Crystal record: Cu3GeTe (Pmmm)

Cu3GeTe was derived from Cu3CSe (Pmmm; itself a randomly generated crystal) by replacing Se by Te, then replacing C by Ge.

How was it computed?
Structure relaxed by PBE in the program GPAW. Relaxed separately: the machine-learned potential PET-OMAD-S.

Computing times, on virtual CPUs of a shared server
Method | k-points | One run
PBE (GPAW) | 11×9×5 | 3.7 min on 2 CPUs
SCAN (VASP) | 11×9×5 | not given
PET-OMAD-S | n/a | under 1 s on 1 CPU
One run is the wall time to compute the 5-atom cell from scratch, at fixed geometry with those k-points, plus any analysis of its bands, orbitals and charges, which differs between methods.

The cell's proportions changed by 81% as it relaxed. A machine-learned potential finds that this structure, once disturbed, distorts and gains at least 207 meV per atom. The density of states is a broadened average over interpolated bands, and can be 20% or more from the value at the Fermi level itself.

Where are the atoms?
Orthorhombic, Pmmm (No. 47), with a = 4.196 Å, b = 4.775 Å, c = 4.905 Å
Ge 1c (0, 0, 1/2)
Cu 1g (0, 1/2, 1/2), 2s (1/2, 0, 0.249)
Te 1f (1/2, 1/2, 0)

What is known of its stability?
At 0 K, PET-OMAD-S finds it unstable against strain. In PBE it is unstable against its elements.

What does the calculation predict?
Property | Method and value
Formation energy (eV/atom) | PBE gives 0.329, PET-OMAD-S gives 0.363
Volume per atom (Å³) | PBE gives 19.66, PET-OMAD-S gives 18.42
Density of states at E_F (states/eV per atom) | PBE gives 0.57

It has no band gap in PBE.